Relaxed structures from a DFT study of Zr on Al's site paired with one Al vacancy in Al3Zr (I4/mmm)

They can include metastable forms and reference structures, such as a clean host or a free molecule. Learned potentials proposed many of the starting structures, and made any amorphous part.

A periodic cell (Al148Zr51), relaxed in r2SCAN:
199
Lattice="-10.004 10.004 -8.6122 -10.004 10.004 8.6122 10.004 10.004 -8.6122" pbc="T T T"
Al -2.01 17.997 -15.054
Al -2.022 15.976 -12.917
Al 2.023 15.973 -12.918
Al 0.011 17.913 -12.927
Al -4.026 17.985 -12.916
Al -2.077 20.008 -12.924
Al -4.026 22.031 -12.916
Al -4.023 15.985 -10.767
Al 0 15.997 -10.753
Al 4.024 15.982 -10.769
Al -4.004 20.008 -10.768
Zr -2.002 13.997 -10.654
Zr 2.001 13.998 -10.653
Zr 6.012 13.993 -10.651
Zr -2.066 17.937 -10.664
Zr 2.068 17.909 -10.694
Zr -6.01 18.007 -10.654
Zr -6.01 22.009 -10.655
Zr -6.011 13.996 -10.649
Al 0.047 18.075 -8.652
Al -1.979 20.008 -8.651
Al -8.015 10.004 -8.597
Al -3.999 10.004 -8.611
Al 0.001 10.004 -8.613
Al 4.002 10.004 -8.611
Al 8.013 10.004 -8.595
Al -10.005 11.996 -8.597
Al -6.004 12.004 -8.607
Al -2 12.004 -8.611
Al 2.001 12.002 -8.611
Al 6.004 12.002 -8.607
Al -8.008 14.005 -8.609
Al -3.998 14.006 -8.613
Al 0.002 13.993 -8.611
Al 3.999 14.001 -8.614
Al -6.01 16.009 -8.614
Al -1.977 16.008 -8.602
Al 1.993 16.023 -8.603
Al -8.007 18.009 -8.613
Al -4.008 18.009 -8.603
Al -6.012 20.008 -8.612
Al -8.007 22.007 -8.613
Al -4.008 22.008 -8.603
Al -6.01 24.008 -8.614
Al -8.008 26.012 -8.609
Al -10.005 28.02 -8.597
Zr -5.999 10.004 -6.567
Zr -1.998 10.004 -6.571
Zr 2 10.004 -6.568
Zr 5.999 10.004 -6.56
Zr -10.008 14.012 -6.565
Zr -5.991 14.019 -6.58
Zr -1.997 14.004 -6.568
Zr 1.998 14.006 -6.569
Zr 5.99 14.016 -6.577
Zr -10.005 18.008 -6.571
Zr -6.004 18.011 -6.57
Zr -1.999 18.011 -6.572
Zr 1.999 17.995 -6.557
Zr -10.005 22.008 -6.571
Zr -6.004 22.005 -6.57
Zr -10.008 26.004 -6.565
Zr -10.004 10.004 -6.495
Al 0.002 16.012 -6.457
Al -7.993 7.993 -6.447
Al -3.999 8.003 -6.431
Al 0.001 8.004 -6.444
Al 3.998 8.002 -6.44
Al -12.014 12.016 -6.442
Al -7.993 12.015 -6.447
Al -3.999 12.005 -6.431
Al 0.001 12.004 -6.444
Al 3.998 12.007 -6.44
Al -12.012 16.013 -6.445
Al -8.003 16.009 -6.437
Al -3.994 16.013 -6.446
Al -12.005 20.008 -6.444
Al -8.006 20.008 -6.446
Al -3.999 20.008 -6.45
Al -12.012 24.003 -6.445
Al -8.003 24.007 -6.437
Al -3.99 5.99 -4.305
Al -0.001 5.999 -4.305
Al 3.991 5.991 -4.306
Al -5.976 7.977 -4.306
Al -2.002 8.002 -4.304
Al 1.996 8.003 -4.304
Al -7.903 10.004 -4.311
Al -4.003 10.004 -4.295
Al -0.003 10.004 -4.302
Al 3.991 10.004 -4.3
Al -5.976 12.031 -4.306
Al -2.002 12.006 -4.304
Al 1.996 12.005 -4.304
Al -9.993 12.099 -4.315
Al -12.026 14.036 -4.305
Al -7.981 14.039 -4.306
Al -3.99 14.018 -4.305
Al -0.001 14.009 -4.305
Al 3.99 14.017 -4.306
Al -14.021 16.019 -4.31
Al -10.005 16.02 -4.303
Al -5.99 16.021 -4.309
Al -1.994 16.014 -4.31
Al 1.996 16.014 -4.313
Al -12.011 18.013 -4.308
Al -8.003 18.014 -4.308
Al -3.99 18.015 -4.31
Al 0.008 18.012 -4.319
Al -14.019 20.008 -4.313
Al -10.006 20.008 -4.306
Al -5.998 20.008 -4.307
Al -1.989 20.008 -4.319
Al -12.011 22.003 -4.307
Al -8.003 22.002 -4.308
Al -3.99 22.002 -4.31
Al -14.021 23.997 -4.31
Al -10.005 23.997 -4.303
Al -5.99 23.995 -4.309
Zr -9.978 10.004 -2.367
Al -2.003 6.001 -2.165
Al 1.997 5.997 -2.176
Al -2.001 10.004 -2.165
Al 1.995 10.004 -2.167
Al -14.027 14.027 -2.154
Al -5.98 14.031 -2.157
Al -2.003 14.007 -2.165
Al 1.997 14.011 -2.176
Al -14.011 18.012 -2.176
Al -10.004 18.012 -2.165
Al -5.998 18.011 -2.17
Al -1.995 18.013 -2.166
Al -14.011 22.004 -2.176
Al -10.004 22.004 -2.165
Al -5.998 22.005 -2.17
Al -6.054 10.004 -2.113
Zr -12.07 12.075 -2.051
Zr -7.936 12.103 -2.082
Al -10.004 14.015 -2.141
Zr -0.002 3.998 -2.037
Zr -4.005 8.009 -2.04
Zr -0.002 8.002 -2.046
Zr -4.005 11.999 -2.04
Zr -0.002 12.006 -2.046
Zr -16.015 16.016 -2.036
Zr -12.006 16.015 -2.042
Zr -8.003 16.014 -2.041
Zr -3.992 16.019 -2.039
Zr -0.003 16.01 -2.037
Zr -16.01 20.008 -2.031
Zr -12.005 20.008 -2.043
Zr -8.001 20.008 -2.046
Zr -3.998 20.008 -2.037
Al -2.003 4.007 0.004
Al -4.02 6.014 -0.003
Al -0.001 6.005 -0.001
Al -6.037 8.041 0.007
Al -2.003 8.001 -0.001
Al -3.985 10.004 0.003
Al -0.005 10.004 -0.002
Al -9.957 11.938 -0.04
Al -6.037 11.967 0.007
Al -2.003 12.007 -0.001
Al -11.981 14.004 0.01
Al -8.011 13.989 0.01
Al -4.021 13.994 -0.002
Al -0.001 14.002 -0.001
Al -14.002 16.006 -0.001
Al -10.002 16.019 0.001
Al -6.005 16.011 -0.002
Al -2.003 16.001 0.004
Al -16.008 18.008 0.005
Al -12.004 18.008 0.001
Al -8.003 18.01 0.001
Al -4 18.009 0.006
Zr -4.006 8.01 2.041
Zr -12.003 12.001 2.04
Zr -4.006 11.998 2.041
Zr -15.995 15.993 2.032
Zr -12.001 16.008 2.044
Zr -8.006 16.006 2.043
Zr -4.014 15.996 2.035
Al -9.98 10.004 2.096
Al -6.032 10.004 2.124
Zr -8.005 12.017 2.055
Al -6.011 6.01 2.158
Al -13.998 13.999 2.166
Al -10.002 14 2.156
Al -6.011 13.998 2.158
Al -6.018 8.013 4.297
Al -8.008 10.004 4.281
Al -9.996 11.999 4.294
Al -6.018 11.995 4.297
Al -11.998 13.998 4.302
Al -8.008 13.998 4.299
Al -11.999 11.999 6.446
Al -8.009 8.01 6.45
Al -8.009 11.998 6.45
Zr -10.005 10.004 6.576

A periodic cell (Al148Zr51), relaxed in r2SCAN:
199
Lattice="-10.004 10.004 -8.6122 -10.004 10.004 8.6122 10.004 10.004 -8.6122" pbc="T T T"
Al -2.005 17.995 -15.055
Zr -0.019 20.008 -15.106
Al -2.012 15.985 -12.922
Al 2.024 15.966 -12.916
Al 0.021 17.909 -12.94
Al -4.022 17.991 -12.919
Al -2.047 20.008 -12.928
Al -4.022 22.025 -12.919
Al -4.017 15.99 -10.769
Al -0.009 15.977 -10.774
Al 4.032 15.967 -10.767
Al -4.005 20.008 -10.774
Zr -6.012 13.998 -10.65
Zr -2.006 13.991 -10.656
Zr 2 13.984 -10.654
Zr 6.017 13.987 -10.652
Zr -6.009 18.008 -10.655
Zr -2.053 17.95 -10.67
Zr -6.009 22.008 -10.656
Zr 2.066 17.859 -10.633
Al 0.01 18.038 -8.663
Al -1.948 20.008 -8.67
Al -8.013 10.004 -8.571
Al 4.003 10.004 -8.611
Al 8.015 10.004 -8.593
Al -10 11.995 -8.587
Al -6.01 12.004 -8.602
Al -2.002 12.001 -8.61
Al 2.002 11.997 -8.61
Al 6.007 11.999 -8.605
Al -8.005 13.997 -8.603
Al -4.003 14.002 -8.611
Al -0.002 13.983 -8.612
Al 4.005 13.988 -8.612
Al -6.006 16.009 -8.614
Al -1.995 15.999 -8.61
Al 1.997 15.977 -8.593
Al -8.006 18.011 -8.614
Al -4.001 18.016 -8.612
Al -6.013 20.008 -8.617
Al -8.006 22.006 -8.614
Al -4.001 22 -8.612
Al -6.006 24.007 -8.614
Al -8.005 26.019 -8.603
Al -10 28.022 -8.588
Zr -5.968 10.004 -6.588
Zr -2.001 10.004 -6.57
Zr 2.001 10.004 -6.567
Zr 6.002 10.004 -6.556
Zr -10 14.018 -6.567
Zr -5.997 14.02 -6.578
Zr -1.996 14.007 -6.569
Zr 1.998 14 -6.567
Zr -10.006 18.011 -6.573
Zr -5.997 18.014 -6.573
Zr -1.993 18.008 -6.579
Zr -10.006 22.005 -6.573
Zr -5.998 22.003 -6.572
Zr -10 25.999 -6.567
Zr -5.997 25.997 -6.578
Al -12.007 20.008 -6.454
Al -8.004 20.008 -6.452
Al -3.99 20.008 -6.455
Al -7.993 8.031 -6.37
Al -3.999 7.996 -6.436
Al -0.002 8.007 -6.444
Al 4.001 8.005 -6.44
Al -12.009 12.018 -6.442
Al -7.993 11.977 -6.369
Al -3.999 12.012 -6.436
Al -0.002 12.001 -6.444
Al 4.001 12.003 -6.44
Al -12.006 16.01 -6.446
Al -8 16.015 -6.441
Al -3.996 16.01 -6.439
Al 0.003 16.008 -6.445
Al 3.998 16.007 -6.441
Al -12.006 24.006 -6.446
Al -8 24.002 -6.441
Al -4.013 6.009 -4.307
Al -0.002 6 -4.305
Al 3.992 5.995 -4.306
Al -6.021 8.005 -4.311
Al -2.006 8.005 -4.305
Al 1.995 8.003 -4.304
Al -4.031 10.004 -4.313
Al -0.007 10.004 -4.304
Al 3.994 10.004 -4.301
Al -6.021 12.004 -4.311
Al -2.006 12.003 -4.305
Al 1.995 12.006 -4.304
Al -9.984 12.103 -4.328
Al -12.016 14.027 -4.31
Al -7.98 14.046 -4.303
Al -4.013 13.999 -4.307
Al -0.002 14.008 -4.304
Al 3.992 14.013 -4.306
Al -14.014 16.015 -4.307
Al -10.005 16.027 -4.306
Al -5.991 16.025 -4.309
Al -1.998 16.01 -4.306
Al 1.996 16.01 -4.306
Al -12.011 18.014 -4.309
Al -8.001 18.016 -4.308
Al -3.99 18.016 -4.308
Al 0.002 18.01 -4.311
Al -14.013 20.008 -4.307
Al -10.006 20.008 -4.309
Al -5.995 20.008 -4.309
Al -1.991 20.008 -4.314
Al -12.011 22.002 -4.309
Al -8.001 22.001 -4.309
Al -3.99 22 -4.308
Al -14.014 24.002 -4.307
Al -10.005 23.989 -4.306
Al -5.991 23.991 -4.309
Zr -9.89 10.004 -2.424
Al -6.109 10.004 -2.297
Al -2.005 6.002 -2.173
Al 1.997 6 -2.167
Al -2.012 10.004 -2.172
Al 1.993 10.004 -2.164
Al -14.021 14.022 -2.157
Al -10.013 14.035 -2.161
Al -5.972 14.045 -2.155
Al -2.005 14.007 -2.173
Al 1.997 14.008 -2.167
Al -14.013 18.012 -2.169
Al -10.006 18.018 -2.167
Al -5.996 18.016 -2.167
Al -1.991 18.015 -2.155
Al -14.013 22.005 -2.169
Al -10.006 21.999 -2.167
Al -5.996 22.001 -2.167
Zr -12.057 12.062 -2.058
Zr -0.001 3.998 -2.037
Zr -4.01 8.01 -2.042
Zr -0.005 8.003 -2.047
Zr -4.01 11.998 -2.042
Zr -0.005 12.005 -2.047
Zr -7.938 12.153 -2.021
Zr -16.017 16.015 -2.038
Zr -12.01 16.021 -2.044
Zr -8.004 16.029 -2.042
Zr -3.987 16.025 -2.04
Zr 0 16.011 -2.037
Zr -16.015 20.008 -2.033
Zr -12.01 20.008 -2.045
Zr -8.001 20.008 -2.047
Zr -3.992 20.008 -2.039
Al -8.01 10.004 -0.069
Al -9.994 11.974 -0.051
Al -1.997 4.001 0.005
Al -3.994 6.001 -0.005
Al -0.003 6.006 -0.001
Al -5.993 8.005 0.004
Al -2.004 8.002 -0.004
Al -4.01 10.004 -0.006
Al -0.003 10.004 -0.004
Al -5.993 12.004 0.004
Al -2.004 12.006 -0.005
Al -11.999 14.014 0.002
Al -8.007 14.035 0.019
Al -3.994 14.007 -0.005
Al -0.003 14.002 -0.001
Al -14.007 16.011 0.001
Al -10.006 16.029 0
Al -5.999 16.024 0
Al -1.997 16.007 0.005
Al -16.014 18.008 0.01
Al -12.006 18.011 0.002
Al -8.002 18.016 0.002
Al -3.997 18.014 0.007
Al -14.003 20.008 -0.002
Al -10.005 20.008 -0.002
Zr -4.011 4.011 2.037
Zr -8 8.002 2.035
Zr -4.004 8.006 2.04
Zr -11.997 12.004 2.033
Zr -8 12.006 2.035
Zr -4.004 12.002 2.04
Zr -12 16.006 2.044
Zr -8.006 16.013 2.046
Zr -4.011 15.998 2.037
Al -9.995 10.004 2.12
Al -6.006 10.004 2.159
Al -14 14.003 2.173
Al -10.001 14.005 2.167
Al -6.007 14.005 2.172
Al -6.01 8.007 4.306
Al -8.007 10.004 4.301
Al -10.002 12.002 4.302
Al -6.01 12.001 4.305
Al -12.002 14.003 4.306
Al -8.008 14.002 4.306
Al -8.007 8.007 6.459
Al -11.995 11.997 6.457
Al -8.007 12.002 6.459
Zr -9.997 10.004 6.577

A periodic cell (Al148Zr51), relaxed in r2SCAN:
199
Lattice="-10.004 10.004 -8.6122 -10.004 10.004 8.6122 10.004 10.004 -8.6122" pbc="T T T"
Al -2.011 18 -15.063
Zr -0.005 20.009 -15.108
Al -2.024 15.979 -12.923
Al 2.022 15.978 -12.921
Al -0.003 17.925 -12.934
Al -4.032 17.986 -12.924
Al -2.099 20.026 -12.933
Al -4.029 22.057 -12.925
Al -4.027 15.982 -10.771
Al -0.002 16.002 -10.77
Al 4.024 15.982 -10.767
Al -4.016 20.01 -10.775
Zr -6.012 13.995 -10.652
Zr -2.001 13.999 -10.656
Zr 1.999 14 -10.654
Zr -2.079 17.933 -10.671
Zr -6.014 18.004 -10.656
Zr -6.018 22.014 -10.652
Zr -2.086 22.071 -10.654
Zr -6.019 26.018 -10.646
Al -0.002 18.044 -8.66
Al -1.976 20.009 -8.657
Al -8.013 10.002 -8.596
Al -4.001 10.005 -8.614
Al 3.999 10.003 -8.61
Al 8.013 10.01 -8.589
Al -10.006 11.994 -8.591
Al -6 12.001 -8.608
Al -2.001 12.004 -8.613
Al 1.995 12.002 -8.612
Al 6.005 12.002 -8.599
Al -7.997 14.003 -8.614
Al -4 13.999 -8.615
Al -0.003 13.995 -8.614
Al 3.993 13.999 -8.617
Al -10.007 16.007 -8.606
Al -6.007 16.008 -8.614
Al -1.997 16.001 -8.605
Al 1.991 16.002 -8.604
Al -8.007 18.01 -8.61
Al -4.012 18.012 -8.606
Al -6.019 20.009 -8.615
Al -8.009 22.006 -8.612
Al -4.013 22.011 -8.61
Al -6.008 24.012 -8.619
Al -8.009 26.017 -8.608
Al -10.002 28.023 -8.595
Zr -5.995 10.002 -6.561
Zr -2.001 10.005 -6.571
Zr 1.994 10.002 -6.57
Zr 6 10.002 -6.566
Zr -9.966 14.008 -6.589
Zr -5.988 14.017 -6.578
Zr -1.998 14.008 -6.571
Zr 1.991 14.008 -6.57
Zr 5.958 14.012 -6.593
Zr -10.009 18.006 -6.572
Zr -6 18.013 -6.569
Zr -2.003 18.011 -6.573
Zr -10.004 22.008 -6.569
Zr -6.003 22.007 -6.571
Zr -10.004 26.007 -6.561
Al -7.996 7.997 -6.45
Al -7.987 12.01 -6.45
Al -0.002 16.014 -6.45
Al -3.998 20.01 -6.45
Al -3.997 8.002 -6.442
Al -0.003 8.005 -6.445
Al 3.998 8.005 -6.442
Al -3.997 12.007 -6.443
Al -0.002 12.004 -6.446
Al 3.991 12.001 -6.436
Al -12.015 12.061 -6.357
Al -7.998 16.015 -6.435
Al -3.997 16.012 -6.442
Al -12.003 20.004 -6.444
Al -8.008 20.005 -6.444
Al -12.007 24.007 -6.445
Al -8.002 24.007 -6.444
Al -12.006 15.959 -6.346
Al -3.992 5.992 -4.306
Al 0 5.999 -4.305
Al 3.989 5.991 -4.307
Al -5.975 7.985 -4.309
Al -1.998 8.001 -4.305
Al 1.998 8.005 -4.306
Al -7.925 10.023 -4.324
Al -3.989 10.004 -4.303
Al -0.002 10.004 -4.304
Al 4 10.018 -4.304
Al -5.97 12.033 -4.308
Al -1.997 12.007 -4.305
Al 1.994 12.01 -4.306
Al -10.027 12.133 -4.335
Al -7.998 14.037 -4.316
Al -3.99 14.018 -4.307
Al -0.002 14.011 -4.306
Al 4.003 14.02 -4.314
Al -13.98 15.973 -4.303
Al -10.037 15.973 -4.3
Al -5.991 16.016 -4.306
Al -1.996 16.017 -4.306
Al 1.993 16.014 -4.306
Al -12.006 17.983 -4.297
Al -8.02 17.992 -4.305
Al -3.994 18.015 -4.307
Al -0.002 18.014 -4.312
Al -14.006 20.005 -4.307
Al -10.008 20.004 -4.305
Al -6.004 20.005 -4.305
Al -1.998 20.01 -4.311
Al -12.007 22.002 -4.307
Al -8.003 22.005 -4.306
Al -3.997 22.003 -4.306
Al -14.017 23.999 -4.309
Al -10.005 23.998 -4.304
Al -5.994 23.999 -4.307
Zr -10.009 10.024 -2.363
Al -1.999 5.996 -2.165
Al 1.997 5.996 -2.169
Al -5.995 10.007 -2.157
Al -1.996 10.003 -2.163
Al 1.995 10.005 -2.167
Al -14.003 14.036 -2.235
Al -10.038 14.014 -2.225
Al -5.975 14.033 -2.157
Al -1.998 14.011 -2.165
Al 1.996 14.011 -2.169
Al -14.014 18.009 -2.176
Al -10 18.01 -2.172
Al -6 18.01 -2.169
Al -1.996 18.015 -2.154
Al -14.009 22.006 -2.17
Al -10.005 22.004 -2.167
Al -6 22.008 -2.168
Zr -7.929 7.932 -2.058
Zr -7.918 12.088 -2.052
Zr -3.99 3.991 -2.03
Zr -0.003 3.996 -2.032
Zr -3.994 8.001 -2.039
Zr -0.002 7.999 -2.043
Zr -3.993 12.005 -2.042
Zr -0.002 12.007 -2.046
Zr -12.005 16.038 -2.016
Zr -7.999 16.01 -2.038
Zr -3.989 16.02 -2.039
Zr -0.002 16.013 -2.039
Zr -16.012 20.01 -2.041
Zr -12.007 20.008 -2.046
Zr -8.001 20.011 -2.046
Zr -3.997 20.011 -2.035
Al -10.004 11.985 -0.05
Al -1.998 4 0.028
Al -3.992 6 0.008
Al -5.995 8.011 0.012
Al -1.998 7.995 0.008
Al -8.034 10.009 -0.045
Al -3.99 10.004 0.002
Al 0.001 10.003 0
Al -5.991 11.998 0.011
Al -1.998 12.004 0.001
Al -12.003 14.015 -0.005
Al -8.01 14.016 0.007
Al -3.993 14.007 -0.001
Al -0.001 14.006 0
Al -14.009 16.011 -0.006
Al -10.003 16.017 -0.004
Al -6.001 16.017 -0.002
Al -1.998 16.01 0.005
Al -16.013 18.011 0.002
Al -12.005 18.016 0.004
Al -8.002 18.01 -0.002
Al -4.002 18.011 0.005
Al -10.005 20.01 -0.004
Zr -8.008 8.007 2.042
Zr -3.997 8.005 2.041
Zr -12.007 12.009 2.037
Zr -8.003 12.007 2.041
Zr -4.001 12.002 2.043
Zr -15.997 15.997 2.034
Zr -12.003 16.005 2.037
Zr -8.008 16.007 2.042
Zr -4.012 15.996 2.035
Al -10.006 10.007 2.128
Al -6.009 6.01 2.18
Al -6.005 10.001 2.166
Al -14.002 14.003 2.17
Al -10.006 14.002 2.161
Al -6.006 14.003 2.17
Al -5.991 7.99 4.306
Al -8.003 10 4.301
Al -10.003 12.001 4.302
Al -6.009 11.999 4.306
Al -12 13.998 4.306
Al -8.008 13.998 4.306
Al -8.007 8.009 6.452
Al -12.001 12.002 6.456
Al -8.007 12.001 6.453
Zr -10.005 10.007 6.573

A periodic cell (Al148Zr51), relaxed in r2SCAN:
199
Lattice="-10.004 10.004 -8.6122 -10.004 10.004 8.6122 10.004 10.004 -8.6122" pbc="T T T"
Zr -0.033 20.009 -15.211
Al -2.013 17.994 -15.052
Al 2.001 18.001 -15.088
Al -2.018 22.021 -15.044
Al -2.009 15.998 -12.918
Al 2.001 16.018 -12.936
Al -4.002 18.013 -12.914
Al -0.044 17.963 -12.921
Al -1.962 20.03 -12.902
Al -4.005 22.012 -12.913
Al -4.005 16.002 -10.775
Al -0.014 15.994 -10.783
Al -4.005 20.01 -10.776
Al -0.008 20.011 -10.764
Zr -2.002 14 -10.655
Zr 2.001 14.004 -10.662
Zr 6.003 14 -10.655
Zr -6.005 18.006 -10.653
Zr -6.005 22.008 -10.657
Zr -6.007 26.012 -10.653
Zr -6.008 14.004 -10.648
Zr -2.022 17.998 -10.643
Zr 2.001 17.973 -10.636
Zr -2.021 22.025 -10.638
Al -4.004 10.002 -8.61
Al 0 10.006 -8.613
Al 4.002 10.006 -8.613
Al 8.005 10.002 -8.61
Al -6.004 12.012 -8.616
Al -1.993 12.003 -8.608
Al 2.001 12.005 -8.611
Al 5.994 12.003 -8.608
Al -8.004 14.018 -8.596
Al -3.988 14.013 -8.621
Al 0.003 14 -8.616
Al 3.998 14.001 -8.616
Al -5.999 16.012 -8.61
Al -2.001 16.006 -8.612
Al 2.001 16.009 -8.615
Al -8.003 18.002 -8.605
Al -4.007 18.005 -8.608
Al -0.007 18.009 -8.609
Al -10.004 20.007 -8.609
Al -6.003 20.007 -8.609
Al -2.014 20.009 -8.611
Al -8.003 22.005 -8.611
Al -4.009 22.011 -8.611
Al -5.998 24.003 -8.613
Al -8.003 25.999 -8.615
Zr -5.97 10.005 -6.598
Zr -1.997 10.003 -6.561
Zr 2.001 10.004 -6.566
Zr 5.998 10.003 -6.561
Zr -10.058 14.027 -6.618
Zr -5.949 14.027 -6.618
Zr -1.991 14.009 -6.569
Zr 2.001 14.006 -6.569
Zr 5.992 14.009 -6.569
Zr -9.998 18.004 -6.57
Zr -6.009 18.004 -6.57
Zr -1.995 18.012 -6.571
Zr -10.004 22.005 -6.567
Zr -6.003 22.005 -6.567
Zr -10.014 25.989 -6.582
Zr -5.993 25.99 -6.582
Al -12.009 24.004 -6.452
Al -8.003 24.002 -6.451
Al -3.998 24.004 -6.452
Al -3.99 7.99 -6.44
Al 0.003 8.004 -6.441
Al 3.998 8.004 -6.441
Al -3.985 12.017 -6.432
Al 0.003 12.004 -6.443
Al 3.998 12.004 -6.443
Al -8.004 12.068 -6.403
Al -12.015 16.017 -6.446
Al -8.003 15.955 -6.357
Al -3.992 16.017 -6.446
Al 0.003 16.009 -6.442
Al -12 20.003 -6.442
Al -8.003 20.003 -6.442
Al -4.007 20.003 -6.442
Al -3.994 5.994 -4.306
Al 0.001 6.004 -4.304
Al 4 6.004 -4.304
Al -5.959 7.959 -4.308
Al -2.001 8.009 -4.302
Al 2.001 8.004 -4.304
Zr -8.004 10.018 -4.32
Al -4.04 10.026 -4.29
Al -0.002 10.004 -4.303
Al 4.003 10.004 -4.303
Al -1.997 12.008 -4.301
Al 2.001 12.002 -4.305
Al -9.993 12.101 -4.304
Al -6.014 12.101 -4.304
Al -11.989 14.012 -4.313
Al -4.017 14.012 -4.313
Al 0.003 14.004 -4.304
Al 3.999 14.004 -4.304
Al -14.01 16.008 -4.305
Al -9.97 15.961 -4.307
Al -6.037 15.961 -4.307
Al -1.997 16.007 -4.305
Al 2.001 16.007 -4.308
Al -11.986 17.991 -4.307
Al -8.003 17.979 -4.299
Al -4.021 17.991 -4.307
Al 0.002 18.009 -4.306
Al -14.001 20.004 -4.302
Al -9.999 20.003 -4.308
Al -6.008 20.003 -4.308
Al -2.006 20.004 -4.302
Al -12.003 22.004 -4.308
Al -8.003 22.007 -4.308
Al -4.004 22.004 -4.308
Al -14.009 24.005 -4.306
Al -10.004 24.003 -4.31
Al -6.003 24.003 -4.31
Al -5.989 5.99 -2.171
Al -1.998 5.998 -2.163
Al 2.001 6.003 -2.17
Al -5.995 10.007 -2.153
Al -1.998 10.006 -2.164
Al 2.001 10.003 -2.162
Al -14.01 14.01 -2.162
Al -9.985 14.026 -2.228
Al -6.022 14.026 -2.228
Al -1.997 14.01 -2.162
Al 2.001 14.003 -2.166
Al -14.005 18.008 -2.173
Al -10.009 18.009 -2.176
Al -5.998 18.009 -2.176
Al -2.001 18.008 -2.173
Al -14.006 22.008 -2.173
Al -10.003 22.005 -2.169
Al -6.004 22.005 -2.169
Zr 0.005 4 -2.035
Zr -3.981 7.994 -2.031
Zr 0.002 8.002 -2.041
Zr -8.003 12.018 -2.002
Zr -3.981 12.021 -2.026
Zr 0.002 12.004 -2.044
Zr -12.014 16.011 -2.037
Zr -8.003 16.037 -2.019
Zr -3.993 16.011 -2.037
Zr 0.004 16.008 -2.04
Zr -16.008 20.01 -2.046
Zr -12.006 20.01 -2.044
Zr -8.003 20.009 -2.045
Zr -4 20.01 -2.044
Al 0.001 2.008 -0.004
Al -2.015 4.009 -0.009
Al -4.002 6.002 0
Al -0.004 6.008 0.002
Al -5.996 8.005 0.003
Al -1.996 8.001 0.004
Al -8.003 10.001 0.014
Al -3.989 10.006 0.002
Al -10.012 12.004 0.001
Al -5.994 12.004 0.001
Al -1.994 12.007 0.002
Al -12.008 14.008 -0.004
Al -8.003 14.003 -0.012
Al -3.999 14.008 -0.004
Al -0.004 13.999 -0.001
Al -14.005 16.003 -0.001
Al -10.005 16.01 -0.005
Al -6.001 16.01 -0.005
Al -2.002 16.003 -0.001
Al -16.009 18 -0.005
Al -12.003 18.009 0.002
Al -8.003 18.016 0.006
Al -4.004 18.009 0.002
Al 0.002 18 -0.005
Al -18.008 20.016 -0.01
Zr -8.003 8.004 2.046
Zr -4.008 8.008 2.041
Zr -12.004 12.002 2.04
Zr -8.003 12.006 2.045
Zr -4.003 12.002 2.04
Zr -11.999 16.003 2.042
Zr -8.003 16.005 2.038
Zr -4.008 16.003 2.042
Al -6.006 6.005 2.17
Al -10.001 10.004 2.176
Al -6.005 10.004 2.176
Al -10.001 14.004 2.17
Al -6.005 14.004 2.17
Al -6.005 8.005 4.306
Al -8.003 10.004 4.306
Al -10.004 12.002 4.307
Al -6.003 12.002 4.307
Al -12.001 14.001 4.306
Al -8.003 14.003 4.302
Al -8.004 8.006 6.438
Al -12.005 12.004 6.439
Al -8.003 12.005 6.437
Zr -10.003 10.006 6.566
